Relaxed structures: LuNbO4

In LuNbO4, every Lu atom was replaced by Sc, Y or Bi. Each began in the structure of LuNbO4, and the atoms and the lattice relaxed within its symmetry.

ScNbO4 (I41/a), relaxed in HSE06:
{"group": "I4_1/a", "origin": 2, "cell": {"a": 4.985, "c": 10.497}, "sites": [["Nb", "4a", 0, 0.25, 0.125], ["O", "16f", 0.1989, 0.0052, 0.7844], ["Sc", "4b", 0, 0.25, 0.625]]}

ScNbO4 (I41/a), held on the lattice of LuNbO4, relaxed in HSE06:
{"group": "I4_1/a", "origin": 2, "cell": {"a": 5.138, "c": 10.851}, "sites": [["Nb", "4a", 0, 0.25, 0.125], ["O", "16f", 0.1886, 0.0073, 0.7897], ["Sc", "4b", 0, 0.25, 0.625]]}

ScNbO4 (I41/a), held on the lattice of LuNbO4, relaxed in PBEsol:
{"group": "I4_1/a", "origin": 2, "cell": {"a": 5.114, "c": 10.74}, "sites": [["Nb", "4a", 0, 0.25, 0.125], ["O", "16f", 0.1918, 0.0077, 0.7873], ["Sc", "4b", 0, 0.25, 0.625]]}

ScNbO4 (I41/a), held on the lattice of LuNbO4, relaxed in r2SCAN:
{"group": "I4_1/a", "origin": 2, "cell": {"a": 5.134, "c": 10.816}, "sites": [["Nb", "4a", 0, 0.25, 0.125], ["O", "16f", 0.1909, 0.0077, 0.7884], ["Sc", "4b", 0, 0.25, 0.625]]}
